Relaxed structures: amorphous SiO2/HfO2 with an oxide layer of 75% Ga and 25% Mg

Each slab has the added oxide between SiO2 below and HfO2 above. Learned potentials melted, quenched and relaxed it. DFT then relaxed only its middle, for up to 12 steps.

A slab (Ga6Hf24Mg2O107Si24), relaxed in r2SCAN:
163
Lattice="10.5 0 0 0 10.5 0 0 0 29" pbc="T T F"
O 6.974 1.133 5.472
O 1.548 0.157 5.697
O 4.211 0.313 5.653
O 9.504 0.503 5.662
O 8.792 3.213 5.662
Si 8.408 1.641 6.061
O 10.424 8.464 6.19
Si 5.689 0.572 6.323
O 9.564 5.928 6.31
Si 2.854 0.858 6.369
O 3.076 2.492 6.444
Si 0.152 10.073 6.356
Si 8.686 4.574 6.607
O 7.142 5.053 6.589
O 6.045 9.573 6.817
Si 9.586 7.378 7.087
O 4.683 4.481 7.206
O 8.088 7.968 7.187
O 5.433 1.809 7.359
Si 4.251 2.934 7.505
O 8.391 1.663 7.696
Si 5.97 5.375 7.653
O 5.741 6.997 7.732
Si 6.633 8.383 7.73
O 2.651 0.529 7.979
O 0.504 2.255 8.034
O 0.215 10.229 7.991
O 9.149 4.119 8.101
Si 9.465 2.589 8.498
Si 1.196 0.878 8.613
O 10.138 7.206 8.621
O 3.826 2.789 9.045
O 6.43 4.784 9.088
O 6.766 9.087 9.172
Si 0.469 7.299 10.023
O 1.675 1.072 10.133
O 9.344 2.519 10.101
O 1.658 6.182 10.183
Si 2.876 2.284 10.265
O 1.046 8.801 10.267
O 4.1 5.056 10.363
Si 5.624 4.464 10.52
O 8.548 0.214 10.635
O 1.986 3.56 10.636
Si 7.231 9.753 10.578
O 5.909 2.872 10.752
Si 2.564 5.068 10.956
O 6.031 0.182 11.119
O 9.794 6.937 11.091
O 3.806 1.502 11.288
Si 9.119 1.568 11.403
O 7.634 8.501 11.525
Ga 0.903 10.132 11.476
Si 5.401 1.582 11.607
O 6.036 5.08 11.988
O 0.052 1.171 12.069
Si 8.989 7.863 12.121
O 8.263 2.185 12.611
O 2.602 5.077 12.552
O 10.045 9.035 12.61
O 5.553 1.75 13.196
O 1.735 10.047 13.151
O 1.479 7.382 13.347
O 8.668 7.029 13.425
Si 5.517 5.334 13.507
O 4.564 6.66 13.572
Mg 1.345 1.696 13.724
O 3.035 2.454 13.723
Si 0.837 8.775 13.695
Ga 1.827 5.756 13.991
Si 4.496 2.419 14.252
Ga 8.894 2.463 14.326
O 0.143 3.057 14.383
O 5.1 3.984 14.428
O 6.822 5.638 14.435
O 6.489 8.224 14.468
Si 7.623 7.066 14.654
Si 4.91 7.825 14.752
O 3.944 9.113 14.764
O 0.269 8.904 15.172
Ga 3.306 0.067 15.619
O 8.842 1.019 15.57
O 4.601 1.518 15.635
O 8.498 3.778 15.564
O 1.228 5.424 15.615
O 1.569 0.856 15.671
Ga 10.36 0.016 15.805
Ga 10.344 4.144 15.956
Mg 6.714 4.301 16.007
O 4.848 6.893 16.033
O 8.415 6.987 15.995
O 3.293 0.121 17.489
O 6.606 2.807 17.504
O 10.454 2.801 17.459
O 10.096 5.334 17.546
O 10.217 0.206 17.628
O 6.667 0.275 17.604
O 6.655 5.426 17.602
O 3.181 5.446 17.739
O 3.049 7.935 17.724
Hf 8.347 1.362 17.779
O 3.189 2.654 17.794
O 10.234 7.879 17.81
Hf 4.97 1.449 17.942
O 6.667 7.943 17.885
Hf 1.532 1.45 17.976
Hf 1.439 6.597 17.961
Hf 4.888 6.685 18.003
Hf 8.41 6.727 17.983
Hf 10.157 4.032 19.19
Hf 3.193 4.093 19.224
Hf 6.685 4.08 19.201
Hf 3.19 9.258 19.206
Hf 10.208 9.268 19.235
Hf 6.682 9.374 19.222
O 8.461 10.469 19.297
O 1.361 5.187 19.424
O 8.429 5.194 19.446
O 1.493 10.453 19.353
O 4.905 10.478 19.386
O 8.465 2.631 19.454
O 4.966 5.172 19.481
O 5.019 2.646 19.626
O 1.367 2.644 19.653
O 1.443 7.886 19.684
O 4.854 7.942 19.678
O 8.475 7.968 19.689
O 3.179 3.805 21.331
O 6.691 3.802 21.334
O 10.187 3.804 21.334
O 3.183 9.052 21.326
O 6.691 9.052 21.328
O 10.186 9.053 21.327
O 3.181 1.275 21.526
O 6.687 1.275 21.523
O 10.184 1.276 21.528
O 3.185 6.524 21.526
O 6.683 6.523 21.522
O 10.183 6.523 21.527
Hf 1.433 2.391 21.817
Hf 4.934 2.389 21.81
Hf 8.436 2.393 21.815
Hf 1.433 7.638 21.808
Hf 4.935 7.639 21.811
Hf 8.434 7.641 21.809
Hf 3.183 5.053 22.918
Hf 6.684 5.055 22.917
Hf 10.183 5.053 22.92
Hf 3.183 10.3 22.913
Hf 6.686 10.304 22.913
Hf 10.184 10.301 22.914
O 1.433 0.946 23.343
O 4.935 0.948 23.335
O 8.433 0.95 23.342
O 1.436 3.757 23.294
O 4.931 3.758 23.282
O 8.439 3.758 23.292
O 1.432 6.2 23.341
O 4.935 6.2 23.344
O 8.43 6.202 23.34
O 1.436 9.004 23.283
O 4.935 9.007 23.281
O 8.437 9.007 23.284

A slab (Ga6Hf24Mg2O107Si24), relaxed in r2SCAN:
163
Lattice="10.5 0 0 0 10.5 0 0 0 28" pbc="T T F"
O 3.003 5.303 5.019
O 2.218 7.992 5.052
O 0.328 6.162 5.252
O 0.389 10.054 5.289
O 3.007 0.001 5.582
O 3.948 2.685 5.572
Si 1.937 6.441 5.557
O 8.006 0.011 5.71
O 5.602 4.932 5.799
O 9.13 8.247 5.778
Si 1.809 9.397 5.814
Si 4.059 4.326 5.865
O 8.254 5.712 6.016
Si 9.542 6.713 6.13
Si 9.46 9.825 6.073
Si 3.913 1.186 6.291
O 5.473 0.71 6.447
Si 6.841 5.403 6.796
Si 6.946 0.243 6.953
O 2.064 6.485 7.182
O 3.537 4.511 7.345
O 1.465 8.93 7.377
O 6.519 6.773 7.619
O 9.767 10.467 7.563
O 3.166 1.264 7.737
O 10.076 6.903 7.656
O 6.835 9.361 7.823
O 7.665 1.368 7.904
O 7.048 4.171 7.851
Si 1.074 7.456 8.017
Si 9.141 1.09 8.579
Si 6.793 7.977 8.678
O 10.055 2.446 8.815
O 5.408 2.037 8.936
Si 3.242 4.492 8.934
O 2.131 3.295 8.992
Si 4.035 1.149 9.116
Si 6.109 3.533 9.105
O 4.204 10.028 9.259
O 8.199 7.558 9.393
O 4.782 4.406 9.497
O 0.948 7.419 9.608
Si 0.713 3.1 9.755
O 2.57 5.62 9.873
O 5.8 8.167 9.905
O 8.916 0.597 10.091
O 0.267 4.6 10.181
O 7.084 3.575 10.412
O 3.4 1.595 10.518
Si 1.016 6.024 10.476
Si 4.637 9.096 10.501
Si 8.733 7.488 10.905
O 0.974 2.17 11.068
O 3.664 7.936 11.067
O 9.44 8.88 11.249
O 9.84 6.403 11.437
Si 8.973 10.385 11.52
Si 2.247 1.298 11.618
O 4.997 10.151 11.691
O 7.464 7.157 11.849
O 1.941 10.218 11.761
Si 7.163 3.465 12.026
O 1.563 6.572 11.957
O 7.458 10.302 12.096
Si 3.118 6.984 12.228
O 6.222 2.152 12.437
Si 6.089 0.52 12.502
O 8.678 3.299 12.547
O 9.828 0.484 12.722
O 6.604 4.81 12.807
O 3.769 5.639 12.826
O 2.807 1.844 13.052
Si 7.118 6.319 13.168
Ga 10.386 6.673 13.325
Ga 1.663 9.251 13.263
O 2.99 7.979 13.541
O 0.028 8.465 13.783
O 6.124 7.245 14.017
O 5.804 0.215 14.081
O 8.512 6.218 14.105
Ga 9.336 2.932 14.183
Ga 2.804 5.035 14.286
O 0.961 5.574 14.381
O 0.322 1.965 14.625
Hf 9.876 10.457 14.655
O 8.255 1.559 14.823
Mg 4.355 7.298 14.804
Mg 6.476 8.989 14.815
O 1.53 10.281 14.784
Hf 2.251 1.706 14.918
O 4.88 2.886 15.257
Hf 6.396 1.649 15.439
O 2.238 3.673 15.403
O 4.156 5.536 15.482
O 8.208 9.498 15.511
O 9.347 4.067 15.634
O 4.805 8.826 15.85
Ga 8.291 5.556 15.902
Hf 0.787 4.764 16.476
O 10.112 0.288 16.711
Hf 5.056 4.255 16.712
O 6.617 5.71 16.767
O 2.883 1 16.862
O 2.139 6.134 16.917
O 9.727 6.219 16.861
O 6.091 0.394 17.006
O 6.717 2.948 17.099
Hf 4.149 9.793 17.388
Hf 8.378 9.951 17.505
O 2.311 8.867 17.706
Ga 0.889 10.019 17.784
O 1.317 3.447 17.896
O 7.603 8.19 18.018
O 4.383 3.095 18.257
O 9.98 8.934 18.357
Hf 2.755 7.002 18.53
O 4.639 8.242 18.549
Hf 6.081 1.773 18.643
Hf 2.56 2.136 18.6
Hf 6.201 6.881 18.582
Hf 9.543 7.034 18.677
O 4.448 5.756 18.857
O 7.759 0.656 19.021
O 4.436 0.617 19.076
O 1.225 0.682 19.115
O 0.885 6.262 19.131
O 7.916 5.891 19.166
O 2.675 7.132 20.745
O 6.178 7.135 20.744
O 9.681 7.132 20.742
O 2.674 1.884 20.761
O 6.171 1.885 20.758
O 9.672 1.886 20.758
O 2.678 4.602 20.944
O 6.176 4.605 20.937
O 9.677 4.604 20.942
O 2.676 9.857 20.949
O 9.678 9.858 20.946
O 6.175 9.858 20.953
Hf 0.926 0.473 21.24
Hf 4.425 0.474 21.245
Hf 7.927 0.474 21.242
Hf 0.928 5.719 21.225
Hf 4.427 5.721 21.223
Hf 7.927 5.723 21.223
Hf 2.677 3.137 22.343
Hf 6.176 3.14 22.338
Hf 9.674 3.138 22.34
Hf 2.676 8.38 22.333
Hf 6.177 8.383 22.334
Hf 9.678 8.381 22.33
O 0.922 1.839 22.715
O 4.428 1.842 22.718
O 7.924 1.844 22.714
O 0.926 7.083 22.701
O 4.43 7.089 22.696
O 7.929 7.09 22.696
O 0.926 4.282 22.758
O 4.428 4.286 22.759
O 7.923 4.288 22.757
O 0.926 9.526 22.762
O 4.423 9.529 22.767
O 7.929 9.53 22.763

A slab (Ga6Hf24Mg2O107Si24), relaxed in r2SCAN:
163
Lattice="10.5 0 0 0 10.5 0 0 0 28" pbc="T T F"
O 2.867 2.865 5.222
O 5.545 3.432 5.188
O 0.218 3.483 5.183
O 0.972 0.906 5.32
O 7.656 1.917 5.257
O 0.403 8.743 5.377
O 8.999 10.304 5.376
O 10.279 6.094 5.494
O 8.203 4.44 5.593
Si 1.363 2.436 5.71
Si 7.058 3.302 5.805
Si 9.795 4.607 5.944
O 2.228 7.192 5.906
Si 0.024 10.211 5.898
Si 7.805 0.562 6.122
Si 4.264 2.882 6.068
Si 0.621 7.326 6.117
O 6.435 10.212 6.117
O 4.045 9.175 6.367
O 4.459 1.349 6.596
Si 3.308 7.849 6.915
Si 5.028 10.358 6.9
O 4.31 6.599 7.205
O 1.403 2.57 7.332
O 4.238 3.925 7.325
O 6.815 3.069 7.376
O 0.079 10.281 7.535
O 10.083 4.404 7.555
O 8.265 0.832 7.667
O 2.075 5.135 7.737
O 0.199 7.421 7.701
Si 3.682 5.298 7.959
Si 1.043 3.939 8.132
O 2.537 8.238 8.304
O 5.268 10.115 8.479
Si 9.358 0.05 8.588
Si 6.909 3.218 8.988
Si 1.135 7.753 9.031
O 8.749 9.254 9.258
O 7.514 4.625 9.535
O 4.015 5.31 9.526
O 9.848 1.199 9.582
O 0.798 3.562 9.664
O 4.844 7.756 9.826
O 6.4 2.133 9.914
Si 5.215 9.331 9.879
O 1.106 6.435 9.971
O 0.907 9.013 10.048
O 7.892 7.155 10.259
Si 0.324 2.185 10.415
Si 4.541 6.376 10.627
Si 8.03 8.72 10.592
O 1.67 1.387 10.729
O 6.582 9.441 10.713
Si 7.458 5.693 10.798
O 4.045 9.965 10.857
Ga 1.995 10.162 10.866
O 5.896 5.79 11.261
Ga 1.649 5.593 11.452
O 9.813 2.637 11.593
O 3.348 6.49 11.734
O 8.841 9.145 11.913
O 1.863 3.92 12.137
O 8.42 5.441 12.077
Si 4.145 10.048 12.572
O 2.515 10.073 12.668
O 5.04 0.781 12.98
Si 9.584 2.171 13.118
O 10.251 0.613 13.18
O 0.958 5.834 13.321
O 4.55 8.667 13.319
Si 9.522 9.599 13.293
O 8.066 1.975 13.594
Si 1.287 4.184 13.646
Si 7.91 5.829 13.614
Mg 3.295 7.048 13.628
O 7.121 7.258 13.591
O 0.33 8.704 13.654
O 6.903 4.625 13.946
O 10.477 3.229 13.977
Mg 1.397 10.44 14.181
Hf 6.261 1.541 14.377
O 8.655 9.662 14.606
O 9.107 6.123 14.733
Ga 0.314 7.125 14.74
O 2.315 4.107 14.865
O 4.693 6.397 14.892
Hf 5.917 8.176 14.854
O 4.966 2.916 14.983
O 6.267 10.143 15.125
O 2.189 1.289 15.171
Ga 5.548 4.707 15.186
O 2.146 7.333 15.176
Hf 3.091 2.638 16.124
O 7.085 1.574 16.373
Hf 8.052 10.183 16.43
O 6.838 5.068 16.544
O 10.111 7.734 16.457
O 7.305 8.03 16.475
O 4.662 8.365 16.614
Hf 3.316 6.51 16.716
O 9.494 1.171 16.762
O 4.28 4.615 16.779
O 4.223 0.947 16.896
O 9.394 4.386 16.929
Hf 8.514 6.296 16.976
Ga 8.464 2.772 17.259
O 1.694 5.575 17.323
Ga 3.42 9.722 17.394
O 1.64 10.191 17.579
O 1.604 2.748 17.675
O 2.497 7.981 17.892
O 6.97 10.015 18.14
Hf 0.424 1.097 18.207
Hf 5.732 1.28 18.224
Hf 0.468 4.448 18.239
Hf 0.566 8.2 18.189
Hf 5.751 4.659 18.263
Hf 6.003 8.129 18.28
O 7.027 2.982 18.393
O 7.202 6.477 18.548
O 4.604 6.457 18.612
O 9.919 6.376 18.67
O 9.824 9.79 18.666
O 9.748 2.762 18.806
O 4.564 2.906 18.766
O 4.579 9.825 18.828
O 0.486 1.121 20.377
O 5.735 1.12 20.375
O 0.487 4.622 20.378
O 5.737 4.622 20.377
O 0.487 8.121 20.377
O 5.737 8.121 20.378
O 3.208 1.119 20.571
O 8.459 1.119 20.571
O 3.208 4.617 20.572
O 8.459 4.618 20.572
O 3.209 8.117 20.572
O 8.458 8.118 20.572
Hf 4.322 2.868 20.86
Hf 9.574 2.868 20.86
Hf 4.323 6.368 20.862
Hf 9.573 6.369 20.861
Hf 4.322 9.868 20.86
Hf 9.572 9.868 20.859
Hf 1.736 1.117 21.96
Hf 6.986 1.117 21.961
Hf 1.736 4.616 21.963
Hf 6.987 4.616 21.962
Hf 1.737 8.115 21.962
Hf 6.986 8.116 21.961
O 0.44 2.87 22.335
O 5.691 2.87 22.332
O 0.44 6.372 22.337
O 5.69 6.371 22.336
O 0.441 9.87 22.334
O 5.69 9.872 22.333
O 2.882 2.867 22.386
O 8.132 2.866 22.385
O 2.881 6.364 22.385
O 8.131 6.366 22.384
O 2.882 9.866 22.383
O 8.132 9.866 22.383

A slab (Ga6Hf24Mg2O107Si24), relaxed in r2SCAN:
163
Lattice="10.5 0 0 0 10.5 0 0 0 28" pbc="T T F"
O 1.528 5.65 5.071
O 10.086 7.745 5.17
O 4.692 8.739 5.211
O 2.846 0.21 5.319
O 0.362 1.265 5.346
O 2.357 2.89 5.272
O 7.409 8.107 5.258
O 3.949 4.829 5.695
O 2.122 8.178 5.69
O 8.904 10.155 5.739
Si 1.901 1.433 5.834
Si 2.369 4.428 5.825
Si 0.961 7.053 5.752
Si 8.849 8.543 5.891
Si 3.306 9.261 5.918
O 8.444 2.309 5.971
O 6.804 4.389 5.984
Si 5.981 8.136 6.021
Si 9.491 1.085 6.191
Si 5.364 5.053 6.465
O 5.612 6.641 6.505
Si 8.04 3.655 6.794
O 9.398 4.539 7.046
O 1.598 4.3 7.281
O 0.579 6.617 7.269
O 6.166 9.104 7.329
O 1.927 1.31 7.466
O 8.875 8.168 7.465
O 3.611 9.394 7.517
O 9.86 1.13 7.778
Si 0.256 5.11 7.784
O 5.057 4.369 7.896
O 7.438 3.297 8.272
Si 4.966 9.235 8.408
Si 0.757 1.27 8.583
Si 6.189 4.013 8.981
Si 8.861 8.494 9.04
O 5.115 0.053 9.366
O 0.054 5.199 9.375
O 6.788 5.387 9.493
O 4.798 7.973 9.455
O 8.735 10.017 9.529
O 1.041 0.021 9.597
O 0.599 2.549 9.592
O 7.537 7.8 9.629
O 10.129 7.772 9.741
O 5.587 3.151 10.173
Si 10.197 6.338 10.471
Si 7.336 6.473 10.499
O 7.129 1.097 10.807
Si 4.71 0.039 10.959
Si 8.443 0.174 10.979
O 3.184 10.093 11.012
O 8.734 5.999 11.148
Si 5.012 7.838 11.072
Si 1.633 10.421 11.124
Si 0.266 2.297 11.18
O 9.54 1.281 11.364
Si 6.2 2.266 11.377
O 6.176 6.799 11.556
O 0.735 6.356 11.689
O 5.466 9.282 11.651
O 1.533 1.446 11.769
O 4.882 1.407 11.848
O 3.694 7.221 11.771
O 10.31 3.593 12.017
O 0.951 9.307 12.031
O 8.4 9.598 12.165
O 6.914 3.24 12.447
Ga 0.791 4.945 12.895
O 4.278 4.935 13.121
Si 3.726 6.461 13.21
Ga 1.054 7.982 13.237
Mg 8.682 3.756 13.436
Ga 5.892 4.323 13.674
O 2.126 6.472 13.666
O 1.872 3.903 13.93
O 7.29 5.404 13.961
O 9.866 7.889 13.973
Hf 8.706 9.725 14.115
O 9.963 5.176 14.168
O 7.272 0.543 14.323
Mg 3.417 2.745 14.277
O 4.471 7.304 14.35
O 10.443 0.043 14.647
O 5.371 2.894 14.717
Hf 8.615 6.515 14.85
O 2.125 8.977 14.761
O 2.26 1.304 15.077
Si 1.429 10.387 15.236
O 8.369 2.969 15.287
O 7.746 8.398 15.444
Ga 1.947 4.93 15.453
Hf 6.723 1.748 15.746
Ga 3.403 7.781 15.739
O 3.164 3.613 16.159
O 2.166 6.491 16.356
O 5.346 0.203 16.498
O 8.697 5.618 16.609
Ga 9.411 3.697 16.654
O 0.758 4.233 16.772
Hf 1.747 2.218 16.925
O 4.775 5.656 16.93
O 1.458 10.428 16.881
O 7.928 0.409 16.99
O 4.648 8.334 17.016
Hf 6.609 9.146 17.057
O 10.324 2.008 17.409
O 5.744 2.396 17.686
Hf 4.448 3.918 17.801
O 0.193 7.71 17.929
O 8.272 3.373 18.101
O 6.81 7.407 18.179
O 3.155 2.223 18.274
Hf 1.257 6.106 18.327
Hf 4.672 0.736 18.389
Hf 8.767 1.349 18.48
Hf 8.016 5.64 18.497
Hf 4.687 6.841 18.483
Hf 1.26 9.242 18.527
O 2.68 7.601 18.685
O 3.103 5.032 18.921
O 6.317 10.14 18.928
O 6.163 4.972 18.978
O 9.976 5.24 19.011
O 3.063 10.164 18.999
O 10.008 10.281 19.002
O 1.2 1.056 20.604
O 4.701 1.055 20.606
O 8.203 1.058 20.605
O 1.203 6.304 20.603
O 4.702 6.305 20.601
O 8.201 6.307 20.603
O 1.206 3.779 20.799
O 4.704 3.778 20.8
O 8.204 3.78 20.799
O 1.208 9.03 20.801
O 4.704 9.028 20.801
O 8.204 9.03 20.8
Hf 2.954 4.893 21.087
Hf 6.454 4.894 21.087
Hf 9.954 4.893 21.086
Hf 2.956 10.143 21.091
Hf 6.454 10.144 21.09
Hf 9.956 10.143 21.088
Hf 1.204 2.307 22.188
Hf 4.704 2.308 22.19
Hf 8.204 2.308 22.188
Hf 1.205 7.557 22.187
Hf 4.704 7.556 22.188
Hf 8.203 7.558 22.187
O 2.952 1.015 22.56
O 6.454 1.015 22.56
O 9.954 1.011 22.56
O 2.954 3.456 22.617
O 6.455 3.455 22.614
O 9.954 3.453 22.611
O 2.956 6.265 22.557
O 6.452 6.264 22.558
O 9.953 6.262 22.558
O 2.955 8.705 22.619
O 6.454 8.705 22.616
O 9.955 8.702 22.611

A slab (Ga6Hf24Mg2O107Si24), relaxed in r2SCAN:
163
Lattice="10.5 0 0 0 10.5 0 0 0 28" pbc="T T F"
O 2.196 9.582 5.02
O 3.457 1.497 5.159
O 4.907 9.695 5.178
O 2.229 6.995 5.305
O 3.56 4.339 5.402
O 10.252 8.343 5.535
Si 3.481 10.419 5.59
Si 1.383 8.343 5.739
O 7.583 8.795 5.79
Si 3.714 2.834 6.089
Si 2.72 5.62 6.069
O 10.402 2.577 6.3
Si 6.082 9.27 6.255
O 9.355 0.16 6.375
O 1.267 4.969 6.389
Si 9.071 9.065 6.446
O 5.261 2.635 6.609
O 6.335 0.138 7.07
Si 0.986 3.529 7.064
O 5.471 8.047 7.119
Si 9.438 1.567 7.156
O 2.467 2.821 7.186
O 3.37 10.364 7.231
O 7.912 2.169 7.309
O 3.667 6.087 7.315
O 1.453 8.596 7.345
Si 6.341 1.71 7.425
O 9.073 8.654 8.035
Si 4.519 7.212 8.128
Si 2.511 9.425 8.248
O 0.241 3.894 8.437
O 10.253 1.353 8.55
O 9.43 6.233 8.775
O 3.45 8.221 8.839
O 6.131 2.104 8.978
O 8.308 3.871 9.302
Si 9.236 7.741 9.34
Si 9.694 4.71 9.36
O 5.244 6.512 9.417
O 1.72 10.275 9.356
Si 0.542 0.794 9.83
Si 7.265 2.806 9.911
O 7.824 8.169 10.021
O 10.46 7.983 10.387
O 3.669 1.573 10.607
O 0.942 2.115 10.613
O 7.955 1.579 10.685
O 5.639 9.704 10.825
O 10.043 0.042 10.873
O 6.391 3.702 10.915
O 10.2 4.781 10.89
Ga 5.034 6.477 11.195
Si 6.983 8.891 11.175
Ga 2.47 2.665 11.276
Ga 4.693 0.542 11.628
Si 8.804 0.653 11.714
Si 0.642 7.983 11.865
O 6.61 7.46 11.998
O 1.931 8.975 12.042
O 7.889 9.852 12.096
O 2.043 4.126 12.16
Si 0.629 4.94 12.22
O 4.68 4.92 12.231
O 1.164 6.486 12.198
Si 5.696 3.633 12.342
O 4.026 7.503 12.346
O 5.13 2.12 12.72
O 9.114 1.505 13.031
O 10.143 8.438 13.032
Si 3.182 8.717 13.055
O 3.933 10.209 13.219
O 6.831 3.79 13.498
O 10.276 4.595 13.54
Si 6.814 7.382 13.671
Mg 3.914 6.159 13.871
Ga 7.879 2.284 14.066
O 5.924 6.165 14.119
O 8.319 6.987 14.085
O 6.247 8.746 14.24
O 2.845 7.977 14.48
Si 9.592 7.954 14.483
O 6.754 0.893 14.652
O 3.163 2.697 14.716
Hf 4.66 1.305 14.795
O 9.055 9.269 15.237
Ga 0.166 4.704 15.306
O 2.007 5.127 15.327
O 0.158 7.021 15.28
Ga 7.327 9.756 15.309
O 8.31 3.408 15.437
Hf 6.533 4.721 15.501
O 4.419 5.081 15.52
Si 3.189 4.036 15.605
O 5.564 2.867 15.726
O 0.386 2.913 16.162
Hf 1.875 7.627 16.377
O 4.31 0.754 16.641
O 6.811 6.307 16.784
O 0.757 9.077 16.947
O 9.826 4.945 16.993
O 6.659 9.319 16.952
O 3.605 8.432 17.14
O 3.233 3.579 17.21
Hf 8.91 2.92 17.333
Mg 5.476 7.752 17.314
O 6.971 3.924 17.506
O 7.429 1.458 17.724
Hf 5.521 2.324 17.717
Hf 1.469 2.467 17.743
O 1.801 6.241 18.029
O 10.175 1.497 18.179
O 2.129 0.766 18.327
Hf 3.677 9.945 18.524
Hf 0.263 10.045 18.607
Hf 7.064 5.54 18.682
O 5.07 6.233 18.653
Hf 7.009 10.187 18.693
Hf 3.49 5.099 18.775
Hf 10.357 5.55 18.806
O 5.229 0.843 18.994
O 8.737 6.587 18.998
O 8.954 3.923 19.149
O 8.865 9.42 19.093
O 5.007 3.674 19.173
O 1.628 3.845 19.194
O 5.403 8.863 19.167
O 1.884 8.98 19.28
O 0.043 4.968 20.837
O 3.542 4.967 20.838
O 7.045 4.969 20.837
O 0.043 10.216 20.819
O 3.539 10.215 20.818
O 7.042 10.216 20.82
O 0.044 2.445 21.028
O 3.547 2.442 21.027
O 7.046 2.444 21.029
O 0.043 7.69 21.02
O 3.544 7.69 21.021
O 7.044 7.69 21.02
Hf 1.796 3.559 21.323
Hf 5.295 3.559 21.324
Hf 8.795 3.56 21.323
Hf 1.794 8.807 21.303
Hf 5.295 8.807 21.303
Hf 8.794 8.806 21.303
Hf 0.045 0.97 22.406
Hf 3.545 0.968 22.406
Hf 7.046 0.97 22.408
Hf 0.044 6.226 22.416
Hf 3.544 6.227 22.417
Hf 7.043 6.226 22.418
O 1.796 2.12 22.843
O 5.297 2.119 22.845
O 8.795 2.119 22.845
O 1.792 4.934 22.792
O 5.294 4.935 22.792
O 8.793 4.934 22.792
O 1.793 7.376 22.837
O 5.294 7.377 22.838
O 8.793 7.376 22.838
O 1.795 10.181 22.771
O 5.293 10.181 22.77
O 8.797 10.179 22.771

A slab (Ga6Hf24Mg2O107Si24), relaxed in r2SCAN:
163
Lattice="10.5 0 0 0 10.5 0 0 0 28" pbc="T T F"
O 2.8 1.732 5.005
O 3.78 4.45 5.098
O 2.109 9.531 5.238
O 5.702 6.305 5.353
O 2.849 6.98 5.43
Si 4.111 5.93 5.749
Si 3.501 2.99 5.787
O 8.087 7.658 5.824
Si 2.239 0.499 5.936
O 0.204 7.961 6.136
Si 1.842 8.138 6.079
O 8.111 5.045 6.226
Si 7.133 6.383 6.226
O 4.866 2.257 6.278
O 9.102 10.183 6.341
O 0.777 1.049 6.363
Si 9.228 8.556 6.593
O 8.94 2.442 6.651
Si 9.775 1.052 6.95
O 2.535 3.349 7.052
O 3.264 0.193 7.217
Si 8.142 3.76 7.251
O 4.159 5.885 7.373
O 6.579 3.515 7.529
O 2.259 8.384 7.648
Si 5.511 2.351 7.752
O 6.653 6.576 7.768
O 4.837 8.443 7.782
Si 3.508 9.333 8.111
Si 5.133 6.892 8.216
O 8.918 8.432 8.184
O 6.283 1.079 8.398
O 9.939 0.973 8.57
Si 2.794 3.078 8.621
O 4.367 2.756 8.821
O 8.663 4.085 8.762
O 1.774 2.002 9.242
O 2.731 4.465 9.482
O 4.77 6.343 9.704
Si 8.496 8.844 9.675
O 3.565 9.799 9.661
Si 0.341 1.515 9.813
Si 6.858 0.963 9.891
O 8.004 10.377 9.898
O 7.173 8.042 10.148
Si 8.621 3.46 10.236
O 7.429 2.363 10.423
O 10.041 2.739 10.531
Si 3.865 5.154 10.489
O 9.737 8.637 10.668
O 0.583 0.365 10.896
O 5.575 0.693 10.882
Si 4.298 10.097 11.078
O 4.726 4.026 11.236
O 8.24 4.583 11.285
O 3.025 5.974 11.597
Si 6.534 8.124 11.647
O 5.016 8.729 11.57
Si 0.09 9.544 11.713
O 3.414 0.559 12.041
Mg 4.786 2.318 11.985
O 6.678 6.593 12.146
O 1.333 8.704 12.241
Si 7.926 5.619 12.464
O 7.365 9.112 12.6
O 9.352 6.374 12.703
O 9.713 10.053 12.991
Ga 3.222 5.958 13.34
Si 8.278 9.85 13.734
Ga 2.884 1.088 13.814
O 7.505 4.77 13.794
O 10.316 4.181 13.891
Si 10.342 5.803 13.87
O 1.409 6.328 13.863
O 3.597 7.764 13.868
Ga 1.81 8.383 13.936
O 7.672 0.871 14.031
O 4.446 2.01 13.966
Mg 8.196 2.92 14.319
O 4.178 4.891 14.479
O 5.276 9.806 14.46
O 1.921 10.271 14.497
O 5.993 7.15 14.718
Si 4.85 8.293 14.837
O 2.1 2.547 14.986
O 8.382 8.963 15.085
O 9.758 6.428 15.234
O 6.301 3.051 15.259
Hf 6.093 5.226 15.28
Hf 6.015 0.953 15.367
Ga 0.494 3.4 15.453
O 1.229 8.242 15.719
O 9.425 2.491 15.759
Hf 3.945 3.178 15.81
Ga 1.358 10.038 16.245
O 4.317 8.312 16.319
Hf 8.58 7.512 16.52
O 4.462 1.451 16.582
Ga 1.108 6.581 16.557
O 0.94 4.705 16.697
O 7.285 5.962 16.828
O 7.066 0.493 16.995
O 4.977 4.587 16.976
O 10.371 0.128 17.103
O 2.863 10.188 17.306
O 2.854 6.498 17.371
Hf 8.807 1.848 17.605
O 10.135 6.819 17.663
O 3.005 3.115 17.851
O 7.361 3.146 18.087
Hf 3.472 8.351 18.06
O 8.393 8.713 18.168
O 10.127 3.027 18.392
Hf 3.29 1.221 18.505
Hf 6.772 4.891 18.597
Hf 3.323 4.956 18.583
Hf 10.294 4.923 18.7
O 1.472 8.513 18.68
O 5.304 8.603 18.774
Hf 6.74 9.922 18.755
Hf 10.398 9.593 18.858
O 8.601 0.571 19.239
O 5.097 0.79 19.236
O 1.483 0.715 19.287
O 1.558 5.553 19.324
O 5.019 5.745 19.268
O 8.481 5.659 19.261
O 3.294 4.621 20.882
O 6.793 4.62 20.884
O 10.293 4.622 20.886
O 3.294 9.869 20.883
O 6.793 9.87 20.883
O 10.292 9.871 20.882
O 3.294 1.897 21.078
O 6.794 1.898 21.08
O 10.293 1.898 21.079
O 3.294 7.148 21.08
O 6.795 7.147 21.08
O 10.295 7.149 21.076
Hf 1.543 0.785 21.365
Hf 5.044 0.784 21.367
Hf 8.542 0.786 21.367
Hf 1.543 6.035 21.368
Hf 5.044 6.035 21.368
Hf 8.544 6.035 21.367
Hf 3.294 3.371 22.466
Hf 6.794 3.372 22.468
Hf 10.294 3.371 22.468
Hf 3.294 8.621 22.467
Hf 6.795 8.62 22.467
Hf 10.294 8.62 22.466
O 1.547 4.665 22.84
O 5.04 4.665 22.841
O 8.54 4.667 22.842
O 1.542 9.915 22.838
O 5.043 9.915 22.84
O 8.542 9.915 22.84
O 1.543 2.224 22.89
O 5.043 2.225 22.892
O 8.544 2.226 22.892
O 1.543 7.475 22.892
O 5.045 7.475 22.892
O 8.546 7.474 22.892
